Relaxed structures from a DFT study of the Ni vacancy on Ni-terminated δ-Ni2Si(100)

They can include metastable forms and reference structures, such as a clean host or a free molecule. Learned potentials proposed many of the starting structures, and made any amorphous part.

A slab (Ni59Si32), relaxed in r2SCAN with the first 40 atoms held:
91
Lattice="7.3951 -7.0088 0 7.3951 7.0088 0 0 0 24" pbc="T T F"
Ni 6.471 -3.084 6.5
Ni 10.168 -3.084 6.5
Ni 6.471 3.924 6.5
Ni 10.168 3.924 6.5
Si 2.773 -0.802 6.693
Si 6.471 -0.802 6.693
Si 10.168 -0.802 6.693
Si 13.866 -0.802 6.693
Si 4.622 -4.306 7.089
Si 8.32 -4.306 7.089
Si 4.622 2.703 7.089
Si 8.32 2.703 7.089
Ni 0.924 0.42 7.282
Ni 4.622 0.42 7.282
Ni 8.32 0.42 7.282
Ni 12.017 0.42 7.282
Ni 4.622 -2.061 7.915
Ni 8.32 -2.061 7.915
Ni 12.017 -2.061 7.915
Ni 8.319 4.948 7.915
Ni 6.471 -4.948 8.333
Ni 2.773 2.061 8.333
Ni 6.471 2.061 8.333
Ni 10.168 2.061 8.333
Ni 2.773 -0.42 8.966
Ni 6.471 -0.42 8.966
Ni 10.168 -0.42 8.966
Ni 13.866 -0.42 8.966
Si 6.471 -2.703 9.159
Si 10.168 -2.703 9.159
Si 6.471 4.306 9.159
Si 10.168 4.306 9.159
Si 0.924 0.802 9.555
Si 4.622 0.801 9.555
Si 8.32 0.802 9.555
Si 12.017 0.802 9.555
Ni 4.622 -3.925 9.748
Ni 8.32 -3.925 9.748
Ni 4.622 3.084 9.748
Ni 8.32 3.084 9.748
Ni 4.619 -1.44 10.339
Ni 12.021 -1.44 10.339
Ni 8.32 5.572 10.336
Ni 8.32 -1.457 10.366
Ni 6.482 -5.535 10.796
Ni 2.762 1.474 10.796
Ni 6.464 1.462 10.795
Ni 10.175 1.462 10.795
Ni 6.476 -3.067 11.437
Ni 10.164 -3.067 11.437
Ni 6.483 3.925 11.392
Ni 10.157 3.925 11.392
Si 2.763 -0.805 11.596
Si 6.456 -0.802 11.595
Si 10.183 -0.801 11.594
Si 13.876 -0.805 11.597
Si 4.617 -4.26 12.059
Si 8.32 -4.262 12.062
Ni 8.32 0.428 12.103
Si 4.628 2.749 12.059
Si 8.32 2.741 12.077
Ni 0.925 0.457 12.175
Ni 4.609 0.454 12.152
Ni 12.031 0.454 12.152
Ni 4.575 -2.018 12.769
Ni 12.065 -2.019 12.769
Ni 8.32 4.992 12.774
Ni 8.32 -2.006 12.901
Ni 6.456 -4.999 13.311
Ni 2.788 2.009 13.311
Ni 6.466 2.014 13.3
Ni 10.173 2.014 13.3
Ni 2.777 -0.392 13.813
Ni 6.536 -0.378 13.811
Ni 10.103 -0.378 13.81
Ni 13.863 -0.391 13.813
Si 6.449 -2.633 14.237
Si 10.191 -2.633 14.237
Si 8.32 0.914 14.335
Ni 4.601 -3.898 14.438
Ni 8.32 -3.913 14.407
Ni 4.643 3.11 14.438
Ni 8.32 3.167 14.437
Si 2.778 -2.578 14.531
Si 0.925 0.812 14.473
Si 4.65 0.805 14.457
Si 11.99 0.805 14.457
Si 6.467 4.431 14.53
Ni 4.671 -1.386 15.075
Ni 11.969 -1.386 15.075
Ni 8.32 5.646 15.124

A slab (Ni59Si32), relaxed in r2SCAN with the first 40 atoms held:
91
Lattice="7.3951 -7.0088 0 7.3951 7.0088 0 0 0 24" pbc="T T F"
Ni 6.471 -3.084 6.5
Ni 10.168 -3.084 6.5
Ni 6.471 3.924 6.5
Ni 10.168 3.924 6.5
Si 2.773 -0.802 6.693
Si 6.471 -0.802 6.693
Si 10.168 -0.802 6.693
Si 13.866 -0.802 6.693
Si 4.622 -4.306 7.089
Si 8.32 -4.306 7.089
Si 4.622 2.703 7.089
Si 8.32 2.703 7.089
Ni 0.924 0.42 7.282
Ni 4.622 0.42 7.282
Ni 8.32 0.42 7.282
Ni 12.017 0.42 7.282
Ni 4.622 -2.061 7.915
Ni 8.32 -2.061 7.915
Ni 12.017 -2.061 7.915
Ni 8.319 4.948 7.915
Ni 6.471 -4.948 8.333
Ni 2.773 2.061 8.333
Ni 6.471 2.061 8.333
Ni 10.168 2.061 8.333
Ni 2.773 -0.42 8.966
Ni 6.471 -0.42 8.966
Ni 10.168 -0.42 8.966
Ni 13.866 -0.42 8.966
Si 6.471 -2.703 9.159
Si 10.168 -2.703 9.159
Si 6.471 4.306 9.159
Si 10.168 4.306 9.159
Si 0.924 0.802 9.555
Si 4.622 0.801 9.555
Si 8.32 0.802 9.555
Si 12.017 0.802 9.555
Ni 4.622 -3.925 9.748
Ni 8.32 -3.925 9.748
Ni 4.622 3.084 9.748
Ni 8.32 3.084 9.748
Ni 4.621 -1.439 10.334
Ni 12.018 -1.439 10.334
Ni 8.32 5.575 10.34
Ni 8.32 -1.451 10.374
Ni 6.46 -5.54 10.827
Ni 2.784 1.469 10.827
Ni 6.48 1.452 10.805
Ni 10.16 1.452 10.805
Ni 6.458 -3.065 11.402
Ni 10.182 -3.065 11.402
Ni 6.461 3.918 11.4
Ni 10.178 3.918 11.4
Si 2.77 -0.817 11.601
Si 6.471 -0.813 11.61
Si 10.168 -0.813 11.611
Si 13.869 -0.817 11.601
Si 8.32 -4.289 11.944
Si 4.662 -4.269 12.101
Si 4.581 2.74 12.101
Si 8.319 2.739 12.069
Ni 8.32 0.424 12.178
Ni 0.924 0.454 12.172
Ni 4.628 0.453 12.157
Ni 12.011 0.453 12.157
Ni 4.598 -2.002 12.767
Ni 12.04 -2.002 12.767
Ni 8.32 4.992 12.772
Ni 8.32 -2.203 12.893
Ni 6.453 2.065 13.308
Ni 10.186 2.065 13.307
Ni 6.676 -4.814 13.433
Ni 2.567 2.195 13.434
Ni 2.788 -0.321 13.798
Ni 6.472 -0.33 13.803
Ni 10.167 -0.33 13.803
Ni 13.851 -0.321 13.799
Ni 4.657 -3.837 14.436
Si 6.506 -2.569 14.395
Si 10.133 -2.569 14.396
Si 0.924 0.799 14.45
Si 4.602 0.902 14.45
Si 12.037 0.902 14.45
Ni 4.587 3.172 14.436
Ni 8.32 3.171 14.434
Si 2.791 -2.557 14.477
Si 8.32 0.89 14.455
Si 6.453 4.451 14.477
Ni 4.647 -1.315 15.082
Ni 8.319 -1.308 15.101
Ni 11.993 -1.316 15.082
Ni 8.32 5.654 15.102

A slab (Ni59Si32), relaxed in r2SCAN with the first 40 atoms held:
91
Lattice="7.3951 -7.0088 0 7.3951 7.0088 0 0 0 24" pbc="T T F"
Ni 6.471 -3.084 6.5
Ni 10.168 -3.084 6.5
Ni 6.471 3.924 6.5
Ni 10.168 3.924 6.5
Si 2.773 -0.802 6.693
Si 6.471 -0.802 6.693
Si 10.168 -0.802 6.693
Si 13.866 -0.802 6.693
Si 4.622 -4.306 7.089
Si 8.32 -4.306 7.089
Si 4.622 2.703 7.089
Si 8.32 2.703 7.089
Ni 0.924 0.42 7.282
Ni 4.622 0.42 7.282
Ni 8.32 0.42 7.282
Ni 12.017 0.42 7.282
Ni 4.622 -2.061 7.915
Ni 8.32 -2.061 7.915
Ni 12.017 -2.061 7.915
Ni 8.319 4.948 7.915
Ni 6.471 -4.948 8.333
Ni 2.773 2.061 8.333
Ni 6.471 2.061 8.333
Ni 10.168 2.061 8.333
Ni 2.773 -0.42 8.966
Ni 6.471 -0.42 8.966
Ni 10.168 -0.42 8.966
Ni 13.866 -0.42 8.966
Si 6.471 -2.703 9.159
Si 10.168 -2.703 9.159
Si 6.471 4.306 9.159
Si 10.168 4.306 9.159
Si 0.924 0.802 9.555
Si 4.622 0.801 9.555
Si 8.32 0.802 9.555
Si 12.017 0.802 9.555
Ni 4.622 -3.925 9.748
Ni 8.32 -3.925 9.748
Ni 4.622 3.084 9.748
Ni 8.32 3.084 9.748
Ni 4.613 -1.44 10.331
Ni 8.328 5.568 10.331
Ni 8.363 -1.432 10.355
Ni 11.974 -1.432 10.355
Ni 6.491 -5.55 10.788
Ni 10.168 1.418 10.825
Ni 2.773 1.469 10.806
Ni 6.451 1.459 10.788
Ni 6.444 -3.105 11.392
Ni 6.498 3.904 11.392
Ni 10.168 3.916 11.386
Ni 10.168 -3.042 11.452
Si 2.773 -0.817 11.609
Si 6.457 -0.829 11.576
Si 13.88 -0.829 11.576
Si 10.168 -0.786 11.891
Si 8.314 -4.278 12.048
Si 4.627 2.731 12.048
Si 4.586 -4.29 12.079
Ni 8.279 0.431 12.143
Ni 12.057 0.431 12.143
Si 8.355 2.718 12.079
Ni 0.923 0.44 12.17
Ni 4.623 0.44 12.17
Ni 4.606 -2.035 12.768
Ni 8.25 -2.039 12.765
Ni 12.086 -2.039 12.765
Ni 8.335 4.974 12.768
Ni 6.455 -4.985 13.303
Ni 10.168 1.76 13.341
Ni 2.773 2.022 13.307
Ni 6.486 2.023 13.302
Ni 2.773 -0.376 13.818
Ni 6.488 -0.402 13.801
Ni 13.849 -0.402 13.801
Si 10.168 -2.617 14.157
Ni 4.557 -3.891 14.41
Ni 8.307 -3.88 14.422
Si 6.459 -2.61 14.444
Si 8.319 0.829 14.418
Si 12.018 0.829 14.418
Ni 4.634 3.128 14.422
Ni 8.384 3.117 14.411
Si 6.482 4.4 14.444
Si 2.773 -2.544 14.546
Si 0.906 0.83 14.458
Si 4.64 0.829 14.458
Ni 8.465 -1.336 15.011
Ni 11.873 -1.337 15.01
Ni 4.64 -1.367 15.099
Ni 8.301 5.642 15.099

A slab (Ni59Si32), relaxed in r2SCAN with the first 40 atoms held:
91
Lattice="7.3951 -7.0088 0 7.3951 7.0088 0 0 0 24" pbc="T T F"
Ni 6.471 -3.084 6.5
Ni 10.168 -3.084 6.5
Ni 6.471 3.924 6.5
Ni 10.168 3.924 6.5
Si 2.773 -0.802 6.693
Si 6.471 -0.802 6.693
Si 10.168 -0.802 6.693
Si 13.866 -0.802 6.693
Si 4.622 -4.306 7.089
Si 8.32 -4.306 7.089
Si 4.622 2.703 7.089
Si 8.32 2.703 7.089
Ni 0.924 0.42 7.282
Ni 4.622 0.42 7.282
Ni 8.32 0.42 7.282
Ni 12.017 0.42 7.282
Ni 4.622 -2.061 7.915
Ni 8.32 -2.061 7.915
Ni 12.017 -2.061 7.915
Ni 8.319 4.948 7.915
Ni 6.471 -4.948 8.333
Ni 2.773 2.061 8.333
Ni 6.471 2.061 8.333
Ni 10.168 2.061 8.333
Ni 2.773 -0.42 8.966
Ni 6.471 -0.42 8.966
Ni 10.168 -0.42 8.966
Ni 13.866 -0.42 8.966
Si 6.471 -2.703 9.159
Si 10.168 -2.703 9.159
Si 6.471 4.306 9.159
Si 10.168 4.306 9.159
Si 0.924 0.802 9.555
Si 4.622 0.801 9.555
Si 8.32 0.802 9.555
Si 12.017 0.802 9.555
Ni 4.622 -3.925 9.748
Ni 8.32 -3.925 9.748
Ni 4.622 3.084 9.748
Ni 8.32 3.084 9.748
Ni 12.031 -1.438 10.345
Ni 4.605 -1.423 10.355
Ni 8.307 -1.446 10.367
Ni 8.331 5.584 10.394
Ni 6.464 -5.575 10.823
Ni 2.785 1.417 10.793
Ni 6.475 1.443 10.807
Ni 10.153 1.451 10.802
Ni 6.466 -3.087 11.405
Ni 10.176 -3.078 11.361
Ni 6.5 3.926 11.426
Ni 10.161 3.921 11.434
Si 6.461 -0.811 11.628
Si 10.162 -0.821 11.608
Si 2.78 -0.813 11.697
Si 13.871 -0.82 11.664
Si 8.306 -4.301 11.962
Si 4.636 2.737 12.03
Si 4.628 -4.297 12.064
Si 8.331 2.712 12.066
Ni 0.927 0.444 12.224
Ni 8.318 0.404 12.199
Ni 11.999 0.425 12.173
Ni 4.633 0.465 12.259
Ni 4.647 -2.037 12.761
Ni 12.003 -2.044 12.768
Ni 8.355 -2.185 12.853
Ni 8.327 4.994 12.921
Ni 2.706 2.142 13.162
Ni 10.184 1.925 13.321
Ni 6.476 1.977 13.308
Ni 6.574 -4.926 13.356
Ni 10.152 -0.502 13.843
Ni 6.476 -0.404 13.854
Ni 2.744 -0.329 13.909
Ni 13.924 -0.344 13.881
Si 2.808 -2.634 14.218
Si 6.507 -2.681 14.316
Si 6.457 4.376 14.253
Ni 4.636 -3.95 14.412
Ni 4.62 3.078 14.39
Ni 8.339 3.069 14.403
Si 8.33 -6.077 14.476
Si 8.337 0.762 14.495
Si 12.015 0.758 14.487
Si 10.088 -2.784 14.554
Si 4.627 0.795 14.634
Ni 4.627 -1.451 15.075
Ni 8.292 -1.475 15.128
Ni 12.022 -1.452 15.082
Ni 2.719 1.873 15.432
